Relaxed surfaces of ReAu11Bi6Te6Sb12 (P-3)

Miller indices refer to the conventional cell with roughly a = 9.7 Å, c = 11.6 Å. A slab's termination, or an adsorbate's site, needn't be the most stable one. Unless it was free, the lattice is the bulk crystal's, which may come from another functional.

A (10-11) slab (22 Au, 12 Bi, 2 Re, 24 Sb and 12 Te atoms), relaxed in r2SCAN with the first 36 atoms held:
72
Lattice="9.7036 0 0 4.8518 14.3849 0 0 0 26.5668" pbc="T T F"
Sb 8.447 2.264 10.731
Sb 3.673 7.121 10.7
Sb 12.106 13.116 10.694
Sb 2.417 3.495 10.792
Te 7.452 8.211 10.853
Te 8.456 11.756 10.916
Au 9.668 4.645 11.568
Au 4.852 4.73 11.626
Au 4.852 9.476 11.59
Re 9.704 9.476 11.59
Au 4.852 14.221 11.554
Au 9.739 14.306 11.612
Te 10.951 7.195 12.265
Te 11.955 10.74 12.327
Sb 2.435 1.071 12.388
Sb 6.108 2.303 12.449
Sb 7.301 5.835 12.486
Sb 6.03 11.831 12.48
Bi 9.704 3.4 14.119
Sb 3.581 4.642 14.143
Bi 4.852 8.205 14.127
Te 8.699 9.478 14.08
Bi 9.704 13.004 14.13
Sb 13.377 14.184 14.154
Au 2.441 2.211 14.95
Au 7.298 2.175 15
Au 2.426 7.021 15
Au 7.278 7.021 15
Au 7.258 11.867 15.001
Au 12.114 11.831 15.051
Sb 6.03 14.243 15.846
Bi 4.852 1.038 15.871
Te 5.856 4.564 15.92
Bi 9.704 5.837 15.874
Sb 10.974 9.4 15.858
Bi 4.852 10.642 15.881
Bi 9.399 3.122 7.083
Bi 4.57 7.909 7.118
Bi 9.365 12.752 7.092
Sb 8.04 9.296 7.303
Te 12.963 14.084 7.333
Sb 3.142 4.46 7.427
Au 2.016 2.112 8.345
Au 7.021 2.134 8.309
Au 6.922 6.944 8.271
Au 7.053 11.644 8.279
Au 11.743 11.723 8.277
Au 11.914 6.825 8.371
Bi 4.54 0.838 8.841
Bi 9.411 5.597 8.809
Bi 4.589 10.41 8.845
Sb 5.757 14.047 8.826
Sb 5.712 4.516 8.861
Te 10.502 9.326 8.966
Sb 8.321 1.991 17.675
Sb 7.078 7.975 17.684
Sb 8.21 11.524 17.73
Sb 11.928 12.697 17.761
Te 2.402 3.143 17.954
Te 3.413 6.652 17.99
Re 4.774 4.36 18.228
Au 9.53 9.084 18.24
Au 9.433 4.404 18.348
Au 9.473 13.891 18.319
Au 14.364 13.895 18.264
Au 4.593 9.137 18.374
Te 5.845 2.079 19.12
Sb 2.248 0.508 19.183
Sb 11.871 10.224 19.22
Sb 5.709 11.497 19.216
Te 6.877 5.56 19.252
Sb 10.52 6.719 19.258

A (10-11) slab (22 Au, 12 Bi, 2 Re, 24 Sb and 12 Te atoms), relaxed in r2SCAN with the first 30 atoms held:
72
Lattice="9.7036 0 0 4.8518 14.3849 0 0 0 28.122" pbc="T T F"
Te 3.848 4.569 12.241
Bi 9.704 3.295 12.287
Bi 4.852 8.095 12.29
Sb 8.525 9.275 12.315
Bi 9.704 12.875 12.28
Sb 13.285 14.118 12.303
Au 12.145 11.687 13.11
Au 2.426 2.112 13.161
Au 7.278 2.112 13.161
Au 7.262 6.922 13.211
Au 2.406 6.958 13.161
Au 7.298 11.651 13.16
Bi 4.852 0.928 14.034
Sb 6.122 4.49 14.018
Bi 9.704 5.733 14.042
Sb 10.882 9.333 14.007
Bi 4.852 10.513 14.031
Te 5.856 14.04 14.08
Sb 2.403 3.298 15.675
Sb 3.595 6.83 15.712
Sb 8.525 11.687 15.681
Sb 7.268 8.062 15.773
Te 12.304 12.778 15.834
Te 8.456 1.937 15.896
Au 4.852 4.402 16.535
Au 4.816 9.212 16.549
Au 9.739 4.487 16.593
Au 9.704 9.297 16.607
Re 4.852 14.042 16.571
Au 9.704 14.042 16.571
Te 6.239 4.43 7.447
Sb 8.376 2.883 8.475
Te 2.651 3.587 8.943
Sb 8.882 11.967 8.945
Te 3.833 7.05 8.97
Sb 7.524 8.526 9.013
Sb 12.418 13.351 9.015
Re 4.932 4.734 9.817
Au 9.827 4.816 9.804
Au 5.114 9.523 9.798
Au 9.931 14.364 9.822
Au 9.951 9.613 9.9
Au 5.077 14.258 10.021
Te 6.243 2.439 10.369
Sb 12.372 10.814 10.363
Sb 6.404 11.839 10.425
Sb 2.55 1.173 10.498
Te 7.275 6.015 10.512
Sb 11.113 7.156 10.496
Te 2.253 0.918 17.228
Te 6.084 11.77 17.237
Sb 7.284 5.61 17.289
Sb 10.881 6.89 17.32
Sb 6.002 1.977 17.465
Sb 12.153 10.34 17.463
Sb 4.114 4.401 19.241
Sb 8.609 9.441 19.214
Bi 9.939 13.027 19.232
Te 13.855 14.382 19.193
Bi 4.854 8.176 19.28
Bi 10.247 3.78 19.382
Au 12.551 11.946 19.574
Au 7.72 2.42 19.686
Au 2.421 6.423 19.682
Au 7.439 6.996 19.661
Au 2.861 2.038 19.785
Au 7.404 11.88 19.85
Sb 6.625 4.65 20.718
Bi 5.287 1.205 20.85
Bi 5.008 10.757 20.87
Sb 6.532 14.226 20.888
Bi 9.943 7.557 20.97

A (10-12) slab (33 Au, 18 Bi, 3 Re, 36 Sb and 18 Te atoms), relaxed in r2SCAN with the first 42 atoms held:
108
Lattice="9.7036 0 0 0 20.4643 0 0 0 28.5657" pbc="T T F"
Au 0 18.048 11.634
Sb 8.447 0.147 11.667
Sb 1.179 15.486 11.71
Au 4.887 18.109 11.717
Sb 2.417 1.288 12.135
Bi 0 11.519 12.054
Te 3.848 12.735 12.435
Te 1.004 7.489 12.532
Au 2.426 10.112 12.484
Au 7.278 10.112 12.484
Sb 2.435 18.935 12.832
Bi 4.852 8.704 12.913
Au 9.668 2.114 13.25
Au 4.852 2.175 13.333
Sb 3.673 4.737 13.257
Sb 6.108 20.076 13.3
Bi 4.852 16.043 13.657
Te 7.452 5.714 13.764
Sb 6.122 12.069 14.085
Au 7.262 14.63 14.134
Au 2.406 14.68 14.099
Sb 8.525 17.147 14.073
Sb 7.301 2.929 14.512
Bi 0 13.232 14.521
Te 1.247 4.286 14.757
Re 0 6.661 14.881
Au 4.852 6.661 14.881
Te 8.456 9.035 15.005
Bi 0 0.089 15.24
Sb 2.403 10.392 15.249
Au 2.441 19.156 15.627
Sb 3.581 1.253 15.677
Sb 1.179 16.638 15.688
Au 7.298 19.106 15.662
Te 2.251 7.607 15.997
Bi 4.852 17.743 16.104
Au 4.852 11.147 16.428
Sb 6.03 8.585 16.505
Au 0.035 11.207 16.511
Sb 3.595 13.71 16.461
Bi 4.852 4.617 16.849
Sb 7.268 14.851 16.93
Bi 4.638 17.528 6.969
Te 8.164 19.462 7.627
Te 5.736 14.71 7.733
Bi 9.627 15.379 7.818
Sb 7.473 8.294 8.023
Au 7.263 16.928 7.97
Au 2.168 16.956 8.136
Sb 8.226 5.414 8.342
Sb 8.801 11.758 8.331
Bi 9.412 2.283 8.433
Sb 1.102 6.648 8.584
Te 2.784 12.689 8.846
Au 0.161 9.261 8.921
Au 5.11 9.142 9.093
Sb 0.858 19.055 9.147
Au 7.019 0.888 9.327
Sb 3.368 3.438 9.265
Bi 4.577 19.798 9.317
Au 2.125 1.005 9.369
Sb 2.612 10.017 9.738
Te 6.341 11.451 9.779
Au 0.105 13.606 10.051
Re 4.916 13.697 10.126
Te 3.599 15.958 10.317
Bi 4.749 6.765 10.464
Sb 5.792 2.883 10.734
Sb 7.284 17.279 10.671
Au 7.203 5.335 10.915
Au 2.244 5.453 10.895
Bi 9.625 3.857 11.001
Sb 8.177 8.003 10.963
Te 7.163 14.503 11.289
Au 2.438 3.259 17.132
Au 7.286 3.145 17.246
Te 8.661 5.941 17.257
Te 5.758 0.531 17.4
Sb 7.252 12.031 17.475
Bi 0.09 1.876 17.692
Sb 1.212 13.267 17.972
Au 4.789 15.605 18.075
Au 9.676 15.711 18.064
Sb 8.407 18.159 18.121
Au 7.566 8.109 18.729
Te 2.524 19.098 18.766
Au 2.484 7.685 18.938
Sb 4.008 10.034 18.943
Bi 0.449 9.901 19.092
Sb 2.4 4.716 19.381
Bi 5.066 6.449 19.397
Sb 2.397 16.277 19.387
Au 9.661 20.098 19.548
Re 4.892 20.022 19.553
Te 6.009 17.649 19.665
Sb 0.045 6.692 19.854
Sb 7.258 3.163 20.005
Au 2.587 12.057 19.968
Au 7.34 12.269 20.166
Bi 4.858 13.678 20.248
Au 4.711 3.827 20.403
Au 0.071 3.939 20.481
Sb 6.424 9.767 20.515
Sb 8.567 14.711 20.517
Te 7.172 0.384 20.727
Te 3.758 1.392 21.072
Sb 0.905 1.497 21.236
Bi 0.197 12.312 21.48

A (10-10) slab (22 Au, 12 Bi, 2 Re, 24 Sb and 12 Te atoms), relaxed in r2SCAN with the first 41 atoms held:
72
Lattice="9.7036 0 0 0 11.675 0 0 0 31.9144" pbc="T T F"
Bi 0 0.45 12.081
Bi 0 3.454 12.081
Sb 7.268 6.355 12.126
Au 4.816 7.742 12.084
Au 0 7.845 12.081
Sb 2.449 9.244 12.134
Sb 6.122 2.431 12.788
Sb 3.595 5.32 12.796
Au 2.426 0 13.482
Au 7.278 0 13.482
Sb 1.257 6.355 14.168
Sb 8.433 9.244 14.176
Sb 2.403 2.431 14.829
Sb 7.287 5.32 14.837
Au 4.852 3.83 14.882
Au 0.035 3.933 14.88
Bi 4.852 8.221 14.882
Bi 4.852 11.225 14.882
Te 1.004 10.218 15.664
Te 8.456 1.457 15.804
Au 2.446 7.742 16.312
Au 7.293 7.742 16.251
Sb 6.03 2.431 17.03
Sb 3.673 5.32 17.014
Te 2.251 1.457 17.543
Re 0 0 17.683
Au 4.852 0 17.683
Bi 0 4.348 17.683
Bi 0 7.327 17.683
Te 7.452 10.218 17.824
Sb 3.673 9.244 18.337
Sb 6.03 6.355 18.353
Au 2.411 3.933 19.116
Au 7.258 3.933 19.055
Te 1.247 10.218 19.563
Te 8.699 1.457 19.703
Bi 4.852 0.45 20.485
Bi 4.852 3.454 20.485
Sb 2.417 6.355 20.53
Au 9.668 7.742 20.487
Au 4.852 7.845 20.485
Te 3.95 1.618 7.593
Te 5.584 9.599 7.675
Sb 1.374 2.491 8.481
Au 7.17 7.574 8.584
Sb 8.43 5.257 8.672
Te 7.248 1.298 8.995
Bi 4.843 4.254 9.047
Bi 4.115 7.383 9.21
Au 0.124 0.174 9.308
Te 2.547 10.335 9.442
Re 4.971 11.596 9.44
Sb 1.085 6.203 10.047
Sb 8.688 9.352 9.978
Au 2.475 3.857 10.668
Au 7.199 3.881 10.715
Te 3.897 1.442 11.342
Te 6.187 10.159 11.276
Sb 7.298 9.286 20.801
Sb 1.476 2.334 21.223
Sb 8.275 5.392 21.219
Au 2.389 11.501 21.845
Au 7.29 0.189 21.851
Sb 6.079 6.552 22.669
Sb 3.664 9.246 22.711
Au 9.248 3.43 22.817
Au 1.423 7.86 22.948
Sb 2.061 5.064 23.136
Au 4.637 4.163 23.153
Bi 9.655 0.539 23.413
Sb 6.804 2.433 23.4
Bi 8.416 8.396 23.44

A (11-21) slab (33 Au, 18 Bi, 3 Re, 36 Sb and 18 Te atoms), relaxed in r2SCAN with the first 36 atoms held:
108
Lattice="15.1811 0 0 -5.8775 13.9972 0 0 0 27.4316" pbc="T T F"
Te 8.985 1.862 11.74
Bi 12.647 1.684 11.783
Te 7.542 5.246 11.931
Te 11.221 5.058 11.965
Au 0.169 6.614 11.981
Au 4.91 13.551 11.974
Sb 4.409 7.964 12.101
Bi 2.981 11.473 12.126
Sb 8.246 8.037 12.165
Sb 6.769 11.46 12.173
Au 4.715 5.236 12.734
Au 9.403 12.285 12.739
Sb 1.358 2.515 13.244
Sb 5.086 2.498 13.211
Sb -3.11 12.943 13.296
Bi 0.671 13.008 13.278
Re 9.304 3.907 13.451
Au -1.226 10.905 13.451
Bi -3.123 8.803 13.624
Sb 0.659 8.868 13.606
Sb -1.66 5.315 13.691
Sb 2.068 5.298 13.658
Au 13.892 2.577 14.168
Au 3.327 9.526 14.163
Sb 5.961 10.35 14.729
Sb 4.484 13.774 14.737
Bi 9.749 10.338 14.776
Sb 8.321 13.847 14.802
Au 3.257 1.199 14.921
Te 7.386 2.756 14.937
Au 7.82 8.26 14.928
Te 11.066 2.567 14.971
Bi 5.96 6.129 15.12
Te 9.622 5.952 15.162
Au -2.776 6.891 15.691
Au 1.876 13.889 15.691
Bi 0.807 10.077 7.093
Te -3.15 9.551 7.408
Te -0.987 12.507 7.352
Te -4.748 13.022 7.441
Sb 0.943 5.931 7.648
Bi 12.533 5.651 7.713
Au -0.884 7.96 7.725
Sb 1.096 1.951 7.802
Sb 13.43 1.629 7.902
Au 9.01 0.731 8.382
Au 7.736 12.889 8.443
Bi 10.06 7.36 8.54
Au 3.445 6.429 8.596
Sb 6.044 7.013 8.6
Bi 6.37 2.606 8.729
Sb 8.059 10.195 8.679
Sb 4.366 10.319 8.813
Sb 9.754 3.161 9.125
Au 7.83 5.075 9.112
Re -2.944 11.754 9.075
Sb 5.133 13.056 9.207
Sb 1.142 13.191 9.159
Au 12.551 3.605 9.68
Au 1.722 10.546 9.731
Sb 0.025 4.547 10.046
Bi 4.045 4.123 10.134
Sb -1.819 7.663 10.348
Sb 2.064 7.91 10.411
Au 1.704 2.348 10.467
Au 6.307 9.157 10.514
Te 10.298 10.717 10.504
Bi 14.98 0.204 10.637
Te -1.137 10.492 10.564
Te -2.531 13.904 10.602
Au 6.1 0.928 11.139
Au 10.794 7.882 11.219
Bi 3.635 7.645 16.217
Te 0.06 7.872 16.299
Au 1.82 5.469 16.412
Te -1.356 11.29 16.376
Au 6.436 12.679 16.403
Te 2.358 11.076 16.464
Sb -4.524 13.873 16.495
Sb 5.21 0.106 16.599
Bi -0.473 3.618 16.72
Sb 3.45 3.244 16.883
Au -4.207 11.236 17.179
Au 6.042 4.223 17.287
Sb 11.483 8.571 17.71
Sb 7.538 8.728 17.712
Au 10.787 2.801 17.822
Sb 8.775 4.69 17.775
Re 0.402 9.974 17.862
Bi 12.376 5.157 18.12
Sb 8.339 11.482 18.138
Bi 8.655 0.948 18.189
Sb 4.797 11.375 18.189
Sb 12.623 0.843 18.29
Au 0.045 1.369 18.362
Au 4.945 8.696 18.536
Au 9.5 7.093 18.584
Sb 2.249 5.863 19.111
Sb 5.169 6.048 19.212
Au -1.589 13.819 19.237
Sb 2.524 1.898 19.309
Bi 6.047 2.152 19.275
Au -0.316 5.158 19.301
Te 2.222 8.732 19.509
Te -1.601 9.163 19.537
Au 2.886 12.541 19.548
Bi -3.335 11.681 19.822
Te 0.355 11.935 19.867
